Relaxed point defects in NaTaN2 (I-42d)

Each is one defect in a periodic cell, named by the atoms that it adds and removes. Nearby atoms may have rearranged, and its site needn't be the most stable one. Unless it was free, the lattice is the bulk crystal's, which may come from another functional.

One N vacancy (N31Na16Ta16, net moment 1 μB), relaxed in r2SCAN:
63
Lattice="-10.665 0 0 0 -10.665 0 5.3325 5.3325 8.7789" pbc="T T T"
Na -0.015 -5.363 0.016
Ta -2.701 -2.659 0.017
Ta -7.989 -2.647 0.005
Ta -7.875 -8.117 0.107
Na -0.058 -0.058 0.097
N -3.638 -9.332 1.097
N -7.073 -6.698 1.108
N -1.864 -6.675 1.057
N -8.839 -3.999 1.097
N -3.591 -3.999 1.097
N -7.073 -1.301 1.086
N -1.864 -1.323 1.137
Na -0.058 -7.941 2.097
Ta -7.875 0.118 2.088
Ta -7.989 -5.352 2.19
Ta -2.701 -5.34 2.178
Na -5.337 -2.654 2.211
Na -0.015 -2.636 2.179
Ta -2.743 0.026 2.213
Na -5.342 -8.034 2.288
N 1.243 -0.642 3.005
N -1.34 -4.467 3.243
N -4.007 -6.202 3.315
N 1.319 -6.221 3.258
N -6.689 -4.466 3.312
N -1.419 0.967 3.264
N -4.026 -0.875 3.354
N -6.692 0.845 3.403
Ta -0.007 -5.327 4.35
Na -7.978 -2.578 4.32
Ta -0.027 0.079 4.271
Ta -5.348 -5.34 4.412
Na -2.693 -2.686 4.364
Na -2.689 2.682 4.441
Na 2.64 2.66 4.412
Ta -5.338 -0.025 4.489
N -0.845 -1.323 5.343
N 0.889 -3.974 5.408
N 0.849 1.356 5.446
N -6.211 -6.698 5.49
N -0.879 -6.633 5.484
N -4.483 -4.022 5.528
N -6.177 -1.343 5.631
N -4.444 1.308 5.566
Na 2.644 -5.348 6.532
Ta -0.005 -2.641 6.485
Na -2.692 -5.327 6.562
Na 2.64 0.02 6.61
Ta -5.34 2.661 6.624
Ta -0.016 2.674 6.561
Ta -5.359 -2.745 6.702
Na -2.645 -0.088 6.653
N -1.359 -3.511 7.571
N 1.307 -1.791 7.62
N 3.914 -3.634 7.709
N -1.357 1.799 7.662
N 3.993 1.801 7.731
N 1.326 3.536 7.659
N -4.014 3.555 7.716
N -4.09 -2.024 7.969
Na -0.01 -5.297 8.686
Ta 2.59 -2.693 8.761
Na -0.004 -0.012 8.763
